Relaxed structures from a DFT study of O on N's site next to a vacancy of Ga in GaN (P63mc)

They can include metastable forms and reference structures, such as a clean host or a free molecule. Learned potentials proposed many of the starting structures, and made any amorphous part.

A periodic cell (Ga149N149O, net moment 2 μB), relaxed in r2SCAN:
299
Lattice="15.919 0 0 -7.9595 13.7863 0 0 0 15.5531" pbc="T T T"
Ga -0.001 1.827 0.002
Ga 3.181 1.833 0.001
Ga 6.365 1.845 -0.001
Ga 9.552 1.845 -0.001
Ga 12.735 1.833 0.001
Ga -1.578 4.579 0.014
Ga 1.575 4.579 0.014
Ga 7.958 4.598 -0.001
Ga -3.173 7.365 0.016
Ga 3.171 7.365 0.016
Ga 6.367 7.355 0.002
Ga 9.549 7.355 0.002
Ga 7.958 10.11 -0.001
Ga -6.369 12.863 0
Ga -3.19 12.878 0
Ga 3.188 12.878 0
Ga 6.367 12.863 0
N -1.587 10.111 1.933
N 1.584 10.111 1.933
N -0.001 12.87 1.949
N -0.001 1.83 1.956
N 3.184 1.831 1.955
N 6.366 1.839 1.952
N 9.551 1.839 1.952
N 12.733 1.831 1.955
N -1.595 4.576 1.96
N 1.593 4.576 1.96
N 4.773 4.595 1.953
N 7.958 4.596 1.953
N 11.143 4.595 1.953
N -3.192 7.353 1.959
N 3.189 7.353 1.959
N 6.368 7.353 1.954
N 9.548 7.353 1.954
N -4.772 10.108 1.951
N 4.77 10.108 1.951
N 7.958 10.108 1.953
N -6.368 12.862 1.953
N -3.185 12.866 1.953
N 3.182 12.866 1.953
N 6.366 12.862 1.953
N -0.001 7.335 2.131
Ga 1.591 0.914 2.593
Ga 4.776 0.917 2.593
Ga 7.958 0.922 2.591
Ga 11.14 0.917 2.593
Ga 14.325 0.914 2.593
Ga -0.001 3.668 2.6
Ga 3.186 3.668 2.594
Ga 6.366 3.677 2.591
Ga 9.55 3.677 2.591
Ga 12.73 3.668 2.594
Ga -1.605 6.415 2.576
Ga 1.603 6.415 2.576
Ga 4.778 6.432 2.593
Ga 7.958 6.434 2.593
Ga 11.138 6.432 2.593
Ga -3.18 9.188 2.591
Ga -0.001 9.189 2.568
Ga 3.177 9.188 2.591
Ga 6.365 9.19 2.592
Ga 9.552 9.19 2.592
Ga -4.776 11.946 2.592
Ga 4.773 11.946 2.592
Ga 7.958 11.946 2.592
Ga -1.591 11.951 2.588
Ga 1.588 11.951 2.588
N 1.591 0.916 4.547
N 4.776 0.917 4.546
N 7.958 0.919 4.544
N 11.14 0.917 4.546
N 14.325 0.916 4.547
N 3.185 3.671 4.547
N 6.367 3.676 4.545
N 9.549 3.676 4.545
N 12.731 3.671 4.547
N -1.603 6.424 4.549
N 1.6 6.424 4.548
N 4.777 6.433 4.546
N 7.958 6.433 4.546
N 11.139 6.433 4.546
N -3.182 9.191 4.543
N -0.001 9.196 4.539
N 3.18 9.191 4.543
N 6.365 9.191 4.545
N 9.551 9.191 4.545
N -4.776 11.947 4.545
N -1.593 11.947 4.54
N 1.59 11.947 4.54
N 4.774 11.947 4.545
N 7.958 11.946 4.545
N -0.001 3.671 4.552
Ga -0.001 1.833 5.186
Ga 3.183 1.835 5.185
Ga 6.367 1.838 5.184
Ga 9.55 1.838 5.184
Ga 12.733 1.835 5.185
Ga -1.595 4.59 5.185
Ga 1.593 4.59 5.185
Ga 4.775 4.594 5.184
Ga 7.958 4.595 5.184
Ga 11.142 4.594 5.184
Ga -0.001 7.348 5.162
Ga -3.186 7.351 5.183
Ga 3.183 7.351 5.183
Ga 6.367 7.352 5.185
Ga 9.55 7.352 5.185
Ga -4.776 10.109 5.183
Ga -1.592 10.109 5.183
Ga 1.589 10.109 5.183
Ga 4.773 10.109 5.183
Ga 7.958 10.109 5.184
Ga -6.369 12.865 5.185
Ga -3.184 12.866 5.183
Ga -0.001 12.867 5.181
Ga 3.182 12.866 5.183
Ga 6.366 12.865 5.185
N -0.001 1.835 7.138
N 3.182 1.837 7.138
N 6.366 1.839 7.137
N 9.55 1.839 7.137
N 12.734 1.837 7.138
N -1.594 4.594 7.139
N 1.591 4.594 7.139
N 4.775 4.595 7.137
N 7.958 4.596 7.138
N 11.142 4.595 7.137
N -3.186 7.353 7.137
N -0.001 7.354 7.126
N 3.183 7.353 7.137
N 6.366 7.353 7.138
N 9.55 7.353 7.138
N -4.777 10.11 7.136
N -1.593 10.111 7.136
N 1.59 10.111 7.136
N 4.774 10.11 7.136
N 7.958 10.109 7.137
N -6.369 12.866 7.138
N -3.185 12.867 7.136
N -0.001 12.868 7.135
N 3.182 12.867 7.136
N 6.366 12.866 7.138
Ga 1.591 0.918 7.777
Ga 4.775 0.919 7.776
Ga 7.958 0.92 7.775
Ga 11.142 0.919 7.776
Ga 14.326 0.918 7.777
Ga -0.001 3.674 7.775
Ga 3.183 3.676 7.776
Ga 6.366 3.677 7.777
Ga 9.55 3.677 7.777
Ga 12.733 3.676 7.777
Ga -1.59 6.435 7.772
Ga 1.588 6.435 7.772
Ga 4.774 6.433 7.776
Ga 7.958 6.434 7.777
Ga 11.142 6.433 7.776
Ga -3.185 9.191 7.774
Ga -0.001 9.188 7.772
Ga 3.182 9.191 7.774
Ga 6.366 9.191 7.776
Ga 9.55 9.191 7.776
Ga -4.777 11.948 7.775
Ga -1.593 11.949 7.775
Ga 1.59 11.949 7.775
Ga 4.774 11.948 7.775
Ga 7.958 11.947 7.776
N 1.591 0.919 9.73
N 4.774 0.921 9.729
N 7.958 0.922 9.729
N 11.142 0.921 9.729
N 14.326 0.919 9.73
N -0.001 3.675 9.726
N 3.182 3.678 9.729
N 6.366 3.679 9.73
N 9.551 3.679 9.73
N 12.734 3.678 9.729
N -1.59 6.436 9.728
N 1.587 6.436 9.728
N 4.773 6.435 9.729
N 7.958 6.435 9.73
N 11.143 6.435 9.729
N -3.185 9.193 9.728
N -0.001 9.194 9.73
N 3.182 9.193 9.728
N 6.366 9.191 9.729
N 9.55 9.191 9.729
N -4.777 11.949 9.729
N 4.774 11.949 9.729
N 7.958 11.948 9.729
N -1.593 11.951 9.729
N 1.59 11.951 9.729
Ga -0.001 1.838 10.369
Ga 3.181 1.84 10.369
Ga 6.366 1.841 10.368
Ga 9.551 1.841 10.368
Ga 12.735 1.84 10.369
Ga -1.591 4.596 10.366
Ga 1.589 4.596 10.366
Ga 4.772 4.597 10.371
Ga 7.958 4.597 10.369
Ga 11.144 4.597 10.371
Ga -3.184 7.353 10.365
Ga -0.001 7.356 10.37
Ga 3.181 7.353 10.365
Ga 6.365 7.353 10.369
Ga 9.551 7.353 10.369
Ga -4.777 10.111 10.367
Ga -1.595 10.114 10.364
Ga 1.593 10.114 10.364
Ga 4.775 10.111 10.367
Ga 7.958 10.11 10.368
Ga -6.369 12.868 10.368
Ga -3.186 12.87 10.367
Ga -0.001 12.871 10.367
Ga 3.184 12.87 10.367
Ga 6.366 12.868 10.368
N -0.001 1.836 12.321
N 3.18 1.841 12.321
N 6.365 1.842 12.321
N 9.551 1.842 12.321
N 12.736 1.841 12.321
N -1.587 4.597 12.314
N 1.585 4.597 12.314
N 4.77 4.599 12.324
N 7.958 4.598 12.322
N 11.146 4.599 12.324
N -3.181 7.357 12.314
N -0.001 7.371 12.338
N 3.179 7.357 12.314
N 6.364 7.353 12.322
N 9.552 7.353 12.322
N -4.777 10.111 12.321
N -1.596 10.117 12.322
N 1.593 10.117 12.322
N 4.774 10.111 12.321
N 7.958 10.109 12.322
N -6.369 12.867 12.321
N -3.187 12.872 12.32
N -0.001 12.873 12.321
N 3.184 12.872 12.32
N 6.366 12.867 12.321
Ga -0.001 9.207 12.934
Ga 1.59 0.919 12.961
Ga 4.772 0.925 12.959
Ga 7.958 0.926 12.959
Ga 11.144 0.925 12.959
Ga 14.326 0.919 12.961
Ga -0.001 3.676 12.961
Ga 3.175 3.682 12.964
Ga 6.364 3.681 12.961
Ga 9.553 3.681 12.961
Ga 12.741 3.682 12.964
Ga -1.582 6.439 12.968
Ga 1.579 6.439 12.968
Ga 4.767 6.437 12.964
Ga 7.958 6.436 12.96
Ga 11.149 6.437 12.964
Ga -3.186 9.189 12.953
Ga 3.183 9.189 12.953
Ga 6.366 9.191 12.959
Ga 9.551 9.191 12.959
Ga -4.777 11.95 12.959
Ga 4.774 11.95 12.959
Ga 7.958 11.948 12.96
Ga -1.595 11.958 12.96
Ga 1.592 11.958 12.96
O -0.001 9.433 14.829
N 1.592 0.912 14.914
N 4.775 0.923 14.912
N 7.958 0.929 14.912
N 11.142 0.923 14.912
N 14.325 0.912 14.914
N -0.001 3.658 14.914
N 3.184 3.663 14.917
N 6.364 3.682 14.915
N 9.552 3.682 14.915
N 12.732 3.663 14.917
N -1.736 6.338 14.868
N 1.733 6.338 14.868
N 4.777 6.441 14.917
N 7.958 6.437 14.913
N 11.139 6.441 14.917
N -3.168 9.195 14.908
N 3.165 9.195 14.908
N 6.362 9.193 14.914
N 9.554 9.193 14.914
N -4.775 11.948 14.913
N 4.773 11.948 14.913
N 7.958 11.945 14.913
N -1.6 11.97 14.912
N 1.597 11.97 14.912
Ga -1.614 10.14 15.55
Ga 1.611 10.14 15.55
Ga -0.001 12.879 15.549
Ga 4.767 4.599 15.551
Ga 11.15 4.599 15.551
Ga -4.773 10.111 15.551
Ga 4.771 10.111 15.551

A periodic cell (Ga149N149O, charge -1, net moment 1 μB), relaxed in r2SCAN:
299
Lattice="15.919 0 0 -7.9595 13.7863 0 0 0 15.5531" pbc="T T T"
Ga 0.002 1.84 0.002
Ga 3.185 1.838 0.002
Ga 6.369 1.837 0.003
Ga 12.735 1.84 0.003
Ga -1.599 4.589 0.004
Ga 1.587 4.6 0.002
Ga 4.773 4.596 0.006
Ga 7.956 4.594 0
Ga 11.138 4.591 0
Ga -0.015 7.327 0.009
Ga -3.191 7.351 -0.001
Ga 3.163 7.35 0.03
Ga 6.358 7.361 0.002
Ga 9.545 7.353 0.001
Ga -4.783 10.111 0.003
Ga -1.612 10.12 0.003
Ga 4.779 10.146 0.023
Ga 7.961 10.116 0.004
Ga -6.364 12.87 0.002
Ga 6.366 12.874 0.002
N -0.008 7.353 1.941
N -1.587 10.099 1.938
N 0.003 1.84 1.955
N 3.185 1.839 1.955
N 6.367 1.839 1.956
N 9.552 1.838 1.951
N 12.739 1.842 1.957
N -1.593 4.595 1.957
N 1.59 4.599 1.955
N 4.776 4.594 1.957
N 7.958 4.595 1.955
N 11.142 4.595 1.954
N 3.186 7.343 1.965
N -3.188 7.35 1.953
N 6.367 7.353 1.956
N 9.55 7.353 1.955
N -4.775 10.109 1.955
N 4.787 10.114 1.963
N 7.964 10.111 1.957
N -6.364 12.868 1.955
N -3.18 12.863 1.952
N 0 12.867 1.951
N 3.193 12.873 1.953
N 6.372 12.87 1.956
N 1.603 10.093 2.08
Ga 1.6 11.899 2.544
Ga 1.593 0.92 2.593
Ga 4.78 0.916 2.59
Ga 7.963 0.906 2.584
Ga 11.142 0.91 2.585
Ga 14.327 0.92 2.592
Ga -0.001 3.678 2.594
Ga 3.183 3.678 2.593
Ga 6.368 3.673 2.593
Ga 9.55 3.67 2.589
Ga 12.734 3.675 2.594
Ga -1.593 6.438 2.592
Ga 1.589 6.444 2.595
Ga 4.774 6.435 2.597
Ga 7.957 6.433 2.592
Ga 11.141 6.432 2.592
Ga -3.176 9.19 2.589
Ga 0.045 9.212 2.569
Ga 3.157 9.211 2.577
Ga 6.365 9.194 2.595
Ga 9.553 9.191 2.594
Ga -4.771 11.948 2.591
Ga -1.575 11.943 2.583
Ga 7.96 11.95 2.593
Ga 4.768 11.951 2.593
N 1.593 0.92 4.547
N 4.775 0.918 4.545
N 7.957 0.921 4.543
N 11.146 0.924 4.544
N 14.329 0.921 4.547
N 0 3.676 4.547
N 3.183 3.676 4.547
N 6.367 3.676 4.548
N 9.551 3.677 4.545
N 12.734 3.678 4.548
N -1.594 6.43 4.545
N 1.589 6.434 4.549
N 7.96 6.433 4.547
N 11.142 6.433 4.547
N -3.187 9.19 4.543
N 6.375 9.19 4.549
N 9.553 9.19 4.548
N -4.775 11.948 4.546
N -1.593 11.944 4.541
N 4.78 11.949 4.55
N 7.962 11.949 4.547
N 1.594 11.965 4.548
N 4.779 6.428 4.551
N -0.019 9.178 4.557
N 3.208 9.177 4.565
Ga 1.594 10.11 5.133
Ga 0 1.838 5.185
Ga 3.185 1.838 5.184
Ga 6.37 1.835 5.181
Ga 9.551 1.835 5.178
Ga 12.734 1.837 5.182
Ga -1.593 4.596 5.184
Ga 1.591 4.598 5.184
Ga 4.777 4.594 5.186
Ga 7.96 4.594 5.184
Ga 11.141 4.594 5.184
Ga -3.184 7.353 5.182
Ga -0.004 7.357 5.187
Ga 3.187 7.356 5.187
Ga 6.367 7.353 5.185
Ga 9.551 7.352 5.185
Ga -4.774 10.11 5.183
Ga -1.589 10.105 5.183
Ga 4.777 10.108 5.185
Ga 7.961 10.11 5.185
Ga -6.366 12.867 5.184
Ga -3.179 12.864 5.179
Ga 0.008 12.863 5.174
Ga 3.178 12.866 5.177
Ga 6.366 12.867 5.183
N 0.001 1.839 7.139
N 3.184 1.838 7.139
N 6.366 1.839 7.136
N 9.551 1.839 7.134
N 12.736 1.839 7.137
N -1.593 4.595 7.139
N 1.591 4.593 7.139
N 4.776 4.594 7.14
N 7.959 4.595 7.139
N 11.142 4.595 7.139
N -0.002 7.348 7.143
N 3.183 7.347 7.144
N -3.186 7.352 7.138
N 6.368 7.352 7.139
N 9.55 7.352 7.14
N -4.777 10.11 7.138
N -1.597 10.11 7.14
N 1.59 10.108 7.118
N 4.78 10.111 7.142
N 7.961 10.111 7.139
N -6.367 12.868 7.139
N -3.186 12.868 7.135
N -0.004 12.868 7.134
N 3.187 12.87 7.136
N 6.371 12.87 7.137
Ga 1.592 0.919 7.777
Ga 4.777 0.918 7.775
Ga 7.96 0.917 7.772
Ga 11.142 0.918 7.773
Ga 14.326 0.919 7.776
Ga -0.001 3.677 7.777
Ga 3.183 3.676 7.777
Ga 6.367 3.675 7.777
Ga 9.55 3.673 7.777
Ga 12.734 3.675 7.777
Ga -1.593 6.434 7.778
Ga 1.591 6.433 7.776
Ga 4.775 6.434 7.777
Ga 7.958 6.433 7.779
Ga 11.142 6.433 7.777
Ga -3.184 9.191 7.776
Ga 0.004 9.194 7.765
Ga 3.178 9.195 7.764
Ga 6.367 9.192 7.777
Ga 9.551 9.191 7.778
Ga -4.775 11.948 7.776
Ga -1.592 11.949 7.772
Ga 1.592 11.943 7.76
Ga 7.959 11.949 7.777
Ga 4.776 11.95 7.771
N 1.592 0.92 9.731
N 4.775 0.92 9.729
N 7.959 0.921 9.723
N 11.142 0.922 9.724
N 14.327 0.921 9.729
N -0.001 3.677 9.731
N 3.183 3.677 9.731
N 6.366 3.676 9.731
N 9.549 3.676 9.731
N 12.733 3.676 9.73
N -1.596 6.433 9.732
N 1.589 6.432 9.73
N 4.776 6.434 9.73
N 7.957 6.433 9.733
N 11.141 6.433 9.731
N -3.188 9.189 9.731
N -0.003 9.191 9.725
N 3.18 9.194 9.724
N 6.368 9.19 9.73
N 9.549 9.191 9.731
N -4.777 11.948 9.73
N -1.596 11.948 9.723
N 1.591 11.947 9.718
N 7.96 11.949 9.73
N 4.779 11.951 9.721
Ga -0.002 1.838 10.37
Ga 3.185 1.838 10.37
Ga 6.37 1.836 10.371
Ga 9.55 1.834 10.372
Ga 12.731 1.836 10.371
Ga -1.595 4.594 10.37
Ga 1.591 4.596 10.37
Ga 4.775 4.597 10.372
Ga 7.958 4.594 10.372
Ga 11.141 4.593 10.371
Ga -3.187 7.352 10.371
Ga -0.002 7.353 10.364
Ga 3.182 7.356 10.361
Ga 6.365 7.355 10.373
Ga 9.549 7.353 10.371
Ga -4.778 10.111 10.37
Ga -1.595 10.112 10.362
Ga 1.588 10.115 10.367
Ga 4.774 10.115 10.36
Ga 7.957 10.111 10.371
Ga -6.368 12.867 10.37
Ga -3.183 12.867 10.369
Ga 0.001 12.867 10.362
Ga 3.183 12.867 10.362
Ga 6.365 12.868 10.37
N 0.001 1.84 12.323
N 3.184 1.84 12.323
N 6.367 1.839 12.322
N 9.55 1.834 12.323
N 12.734 1.838 12.321
N -1.595 4.595 12.322
N 1.59 4.597 12.324
N 4.773 4.599 12.324
N 7.957 4.596 12.324
N 11.14 4.594 12.323
N -3.188 7.352 12.324
N -0.004 7.35 12.321
N 3.179 7.355 12.31
N 6.362 7.356 12.326
N 9.547 7.353 12.324
N -4.78 10.11 12.322
N -1.599 10.111 12.318
N 1.577 10.11 12.327
N 4.774 10.117 12.307
N 7.956 10.112 12.323
N -6.367 12.868 12.323
N -3.187 12.868 12.321
N -0.009 12.868 12.299
N 3.192 12.867 12.298
N 6.371 12.87 12.321
Ga -0.007 9.193 12.932
Ga 3.168 9.207 12.946
Ga 1.592 0.92 12.962
Ga 4.778 0.919 12.962
Ga 7.96 0.906 12.971
Ga 11.142 0.906 12.971
Ga 14.325 0.92 12.963
Ga -0.002 3.678 12.963
Ga 3.183 3.679 12.963
Ga 6.365 3.675 12.963
Ga 9.548 3.669 12.964
Ga 12.732 3.672 12.963
Ga -1.597 6.432 12.965
Ga 1.593 6.44 12.955
Ga 4.766 6.441 12.966
Ga 7.953 6.434 12.965
Ga 11.138 6.431 12.963
Ga -3.188 9.191 12.965
Ga 6.356 9.198 12.966
Ga 9.546 9.192 12.963
Ga -4.775 11.949 12.963
Ga -1.584 11.953 12.955
Ga 1.593 11.958 13.001
Ga 4.769 11.953 12.96
Ga 7.957 11.951 12.964
O -0.223 9.057 14.817
N 3.373 9.091 14.841
N 1.594 0.922 14.915
N 4.774 0.917 14.915
N 7.942 0.929 14.918
N 11.162 0.939 14.917
N 14.334 0.927 14.915
N -0.001 3.679 14.916
N 3.179 3.68 14.917
N 6.361 3.681 14.916
N 9.547 3.676 14.916
N 12.734 3.68 14.915
N -1.606 6.419 14.915
N 1.578 6.448 14.91
N 4.769 6.43 14.919
N 7.952 6.435 14.917
N 11.136 6.432 14.916
N -3.202 9.19 14.916
N 6.376 9.198 14.918
N 9.548 9.191 14.915
N -4.774 11.949 14.916
N -1.585 11.935 14.905
N 4.788 11.962 14.91
N 7.964 11.954 14.917
N 1.604 12.081 14.855
Ga 9.551 1.822 15.545
Ga 0.045 12.829 15.547
Ga 3.156 12.844 15.546
Ga -3.172 12.863 15.551

A periodic cell (Ga149N149O, charge -2), relaxed in r2SCAN:
299
Lattice="15.919 0 0 -7.9595 13.7863 0 0 0 15.5531" pbc="T T T"
Ga 0.001 1.838 0.002
Ga 3.183 1.838 0.002
Ga 6.368 1.842 0.004
Ga 12.736 1.838 0.002
Ga -1.594 4.592 0.003
Ga 1.594 4.608 -0.001
Ga 4.778 4.594 0.004
Ga 7.956 4.594 -0.001
Ga 11.141 4.591 0
Ga 0.005 7.332 0.004
Ga -3.184 7.353 -0.001
Ga 9.546 7.354 0
Ga -4.78 10.111 0.003
Ga -1.608 10.125 0.004
Ga 7.96 10.111 0.002
Ga -6.367 12.868 0.002
Ga -3.172 12.864 -0.001
N -0.007 7.356 1.939
N -1.593 10.103 1.939
N 0.002 1.84 1.957
N 3.183 1.838 1.956
N 6.364 1.842 1.96
N 9.551 1.839 1.952
N 12.74 1.844 1.959
N -1.592 4.596 1.958
N 1.59 4.599 1.954
N 4.776 4.591 1.96
N 7.959 4.596 1.955
N 11.143 4.596 1.956
N 3.188 7.343 1.955
N -3.187 7.352 1.954
N 6.368 7.353 1.952
N 9.551 7.353 1.956
N -4.776 10.11 1.958
N 4.785 10.113 1.953
N 7.967 10.112 1.959
N -6.365 12.869 1.957
N -3.182 12.865 1.954
N -0.007 12.876 1.955
N 3.191 12.875 1.953
N 6.371 12.87 1.956
N 1.585 10.107 2.125
Ga 3.149 9.214 2.545
Ga 1.594 11.907 2.545
Ga 1.592 0.92 2.593
Ga 4.779 0.917 2.591
Ga 7.961 0.91 2.585
Ga 11.142 0.908 2.581
Ga 14.325 0.917 2.59
Ga 0.002 3.68 2.591
Ga 3.183 3.68 2.591
Ga 6.366 3.676 2.594
Ga 9.55 3.671 2.587
Ga 12.735 3.676 2.593
Ga -1.588 6.44 2.589
Ga 4.769 6.44 2.585
Ga 7.954 6.436 2.587
Ga 11.142 6.433 2.591
Ga 1.598 6.451 2.583
Ga -3.177 9.192 2.589
Ga 0.04 9.214 2.574
Ga 6.357 9.197 2.581
Ga 9.55 9.192 2.593
Ga -4.772 11.949 2.591
Ga -1.574 11.945 2.583
Ga 4.764 11.942 2.58
Ga 7.956 11.948 2.59
N 1.592 0.92 4.548
N 4.774 0.919 4.547
N 7.956 0.926 4.546
N 11.147 0.927 4.543
N 14.329 0.921 4.547
N 0 3.676 4.547
N 3.182 3.676 4.547
N 6.368 3.677 4.549
N 9.551 3.678 4.545
N 12.735 3.679 4.549
N -1.595 6.43 4.545
N 1.588 6.434 4.544
N 4.779 6.428 4.546
N 7.961 6.433 4.545
N 11.142 6.434 4.547
N -3.189 9.191 4.545
N 6.376 9.19 4.543
N 9.553 9.19 4.549
N -4.777 11.949 4.547
N -1.594 11.945 4.544
N 7.962 11.95 4.547
N 4.779 11.95 4.545
N -0.029 9.175 4.564
N 3.208 9.177 4.556
N 1.592 11.977 4.556
Ga 1.594 10.112 5.112
Ga -0.001 1.839 5.184
Ga 3.184 1.839 5.184
Ga 6.369 1.838 5.182
Ga 9.552 1.836 5.178
Ga 12.733 1.837 5.181
Ga -1.593 4.596 5.184
Ga 1.592 4.601 5.181
Ga 4.776 4.598 5.182
Ga 7.96 4.596 5.183
Ga 11.142 4.595 5.184
Ga -3.183 7.354 5.182
Ga -0.003 7.357 5.186
Ga 3.187 7.36 5.177
Ga 6.365 7.355 5.178
Ga 9.55 7.352 5.184
Ga -4.776 10.11 5.184
Ga -1.59 10.106 5.186
Ga 4.773 10.106 5.175
Ga 7.958 10.109 5.181
Ga -6.368 12.867 5.184
Ga -3.179 12.865 5.181
Ga 0.007 12.867 5.177
Ga 3.179 12.867 5.175
Ga 6.363 12.865 5.179
N 0 1.839 7.139
N 3.183 1.838 7.139
N 6.366 1.84 7.138
N 9.551 1.84 7.134
N 12.736 1.84 7.137
N -1.593 4.595 7.139
N 1.591 4.593 7.136
N 4.776 4.594 7.138
N 7.959 4.596 7.139
N 11.142 4.596 7.14
N -0.002 7.347 7.143
N 3.183 7.347 7.137
N -3.185 7.352 7.138
N 6.369 7.352 7.134
N 9.551 7.352 7.14
N -4.777 10.11 7.139
N -1.598 10.111 7.143
N 1.59 10.109 7.107
N 4.781 10.112 7.135
N 7.961 10.111 7.137
N -6.367 12.868 7.139
N -3.187 12.869 7.136
N -0.006 12.87 7.137
N 3.188 12.871 7.135
N 6.371 12.87 7.134
Ga 1.592 0.919 7.778
Ga 4.777 0.919 7.777
Ga 7.96 0.917 7.775
Ga 11.142 0.917 7.775
Ga 14.326 0.918 7.777
Ga 0 3.677 7.777
Ga 3.184 3.678 7.777
Ga 6.366 3.676 7.778
Ga 9.55 3.674 7.779
Ga 12.735 3.675 7.778
Ga -1.591 6.435 7.78
Ga 1.592 6.434 7.775
Ga 4.774 6.436 7.775
Ga 7.956 6.434 7.779
Ga 11.143 6.434 7.779
Ga -3.183 9.192 7.78
Ga 0.009 9.196 7.763
Ga 3.177 9.196 7.758
Ga 6.365 9.192 7.775
Ga 9.549 9.192 7.778
Ga -4.775 11.949 7.777
Ga -1.592 11.949 7.775
Ga 1.593 11.94 7.758
Ga 4.775 11.948 7.77
Ga 7.957 11.948 7.777
N 1.592 0.919 9.732
N 4.775 0.919 9.73
N 7.959 0.922 9.724
N 11.142 0.922 9.724
N 14.327 0.92 9.729
N -0.001 3.676 9.731
N 3.183 3.677 9.73
N 6.367 3.676 9.731
N 9.55 3.676 9.732
N 12.734 3.676 9.731
N -1.595 6.433 9.733
N 1.589 6.431 9.725
N 4.777 6.433 9.724
N 7.958 6.434 9.732
N 11.142 6.433 9.733
N -3.186 9.189 9.733
N 0 9.191 9.722
N 3.181 9.193 9.713
N 6.369 9.189 9.724
N 9.55 9.191 9.731
N -4.777 11.948 9.731
N -1.596 11.948 9.725
N 1.592 11.946 9.713
N 7.96 11.948 9.729
N 4.779 11.951 9.716
Ga -0.002 1.838 10.372
Ga 3.185 1.839 10.372
Ga 6.371 1.836 10.374
Ga 9.551 1.833 10.376
Ga 12.731 1.834 10.374
Ga -1.593 4.595 10.373
Ga 1.592 4.598 10.372
Ga 4.775 4.6 10.374
Ga 7.958 4.595 10.374
Ga 11.141 4.593 10.373
Ga -3.185 7.353 10.375
Ga 0.002 7.356 10.366
Ga 3.183 7.359 10.366
Ga 6.362 7.356 10.376
Ga 9.548 7.353 10.373
Ga -4.777 10.11 10.373
Ga -1.589 10.111 10.366
Ga 1.596 10.113 10.378
Ga 4.771 10.112 10.366
Ga 7.953 10.109 10.374
Ga -6.37 12.866 10.372
Ga -3.182 12.867 10.372
Ga 0.005 12.864 10.366
Ga 3.183 12.863 10.366
Ga 6.362 12.865 10.372
N 0 1.839 12.324
N 3.184 1.838 12.324
N 6.368 1.838 12.322
N 9.551 1.833 12.325
N 12.734 1.838 12.322
N -1.593 4.595 12.324
N 1.59 4.594 12.323
N 4.775 4.596 12.322
N 7.959 4.595 12.325
N 11.142 4.594 12.325
N 3.179 7.345 12.298
N -3.186 7.352 12.327
N -0.001 7.351 12.32
N 6.363 7.356 12.325
N 9.549 7.352 12.325
N -4.777 10.11 12.324
N -1.594 10.11 12.32
N 1.588 10.108 12.322
N 4.779 10.119 12.298
N 7.958 10.11 12.322
N -6.367 12.867 12.324
N -3.187 12.867 12.323
N -0.009 12.868 12.298
N 3.193 12.866 12.298
N 6.372 12.87 12.321
Ga 0.013 9.199 12.935
Ga 1.591 0.919 12.963
Ga 4.779 0.919 12.964
Ga 7.962 0.902 12.976
Ga 11.141 0.898 12.978
Ga 14.324 0.916 12.966
Ga 0 3.678 12.965
Ga 3.185 3.68 12.964
Ga 6.365 3.675 12.967
Ga 9.549 3.668 12.968
Ga 12.734 3.671 12.966
Ga -1.589 6.436 12.968
Ga 1.602 6.442 12.957
Ga 4.761 6.445 12.976
Ga 7.95 6.436 12.968
Ga 11.14 6.432 12.966
Ga -3.181 9.193 12.968
Ga 3.183 9.196 13.019
Ga 6.348 9.2 12.978
Ga 9.546 9.193 12.966
Ga -4.775 11.948 12.965
Ga 1.595 11.946 13.019
Ga 4.766 11.943 12.964
Ga 7.955 11.947 12.966
Ga -1.58 11.953 12.957
O -0.237 9.054 14.813
N 1.593 0.92 14.916
N 4.772 0.918 14.917
N 7.934 0.943 14.92
N 11.166 0.942 14.921
N 14.335 0.923 14.917
N 0.002 3.677 14.918
N 3.18 3.674 14.917
N 6.365 3.675 14.917
N 9.55 3.676 14.918
N 12.739 3.682 14.917
N -1.599 6.421 14.918
N 1.586 6.442 14.907
N 4.783 6.4 14.92
N 7.959 6.433 14.918
N 11.141 6.433 14.918
N 3.317 9.109 14.859
N -3.199 9.192 14.918
N 6.398 9.2 14.921
N 9.558 9.192 14.917
N -1.589 11.939 14.907
N -4.775 11.95 14.918
N 4.785 11.954 14.909
N 7.966 11.953 14.917
N 1.587 12.105 14.859
Ga 9.552 1.818 15.543
Ga 3.185 7.405 15.546
Ga 6.35 7.364 15.543
Ga 4.722 10.098 15.54
Ga 0.046 12.843 15.546
Ga 3.146 12.827 15.54
Ga 6.356 12.861 15.551
